Relaxed structures from a DFT study of the gas-phase protolysis WOF4 + N2H4 → WO(NH2NH)F3 + HF

They can include metastable forms and fragments. Learned potentials proposed many of the starting structures.

A free molecule (3 F, 3 H, 2 N, 1 O and 1 W atoms, singlet), relaxed in ωB97X-D3(BJ):
10
pbc="F F F"
W 0.115 0.826 -0.599
F -1.76 0.968 -0.492
F 0.059 2.503 0.261
F 1.894 0.828 0.019
N 0.005 -1.068 -0.332
H 0.018 -2.019 -0.67
N -0.178 -0.814 1.046
H -1.092 -1.085 1.392
H 0.585 -1.148 1.626
O 0.354 1.01 -2.251

The reactants' complex (4 F, 4 H, 2 N, 1 O and 1 W atoms, singlet), relaxed in ωB97X-D3(BJ):
12
pbc="F F F"
W 0.007 -1.019 0.919
F 1.807 -0.668 1.266
F -1.651 -0.922 0.056
F 0.563 -2.195 -0.419
F -0.403 0.61 1.746
O -0.353 -2.093 2.158
N -0.479 1.584 -1.086
H -0.599 2.051 -0.19
H -1.363 1.103 -1.236
N 0.484 0.527 -0.832
H 0.61 0.036 -1.715
H 1.377 0.987 -0.666
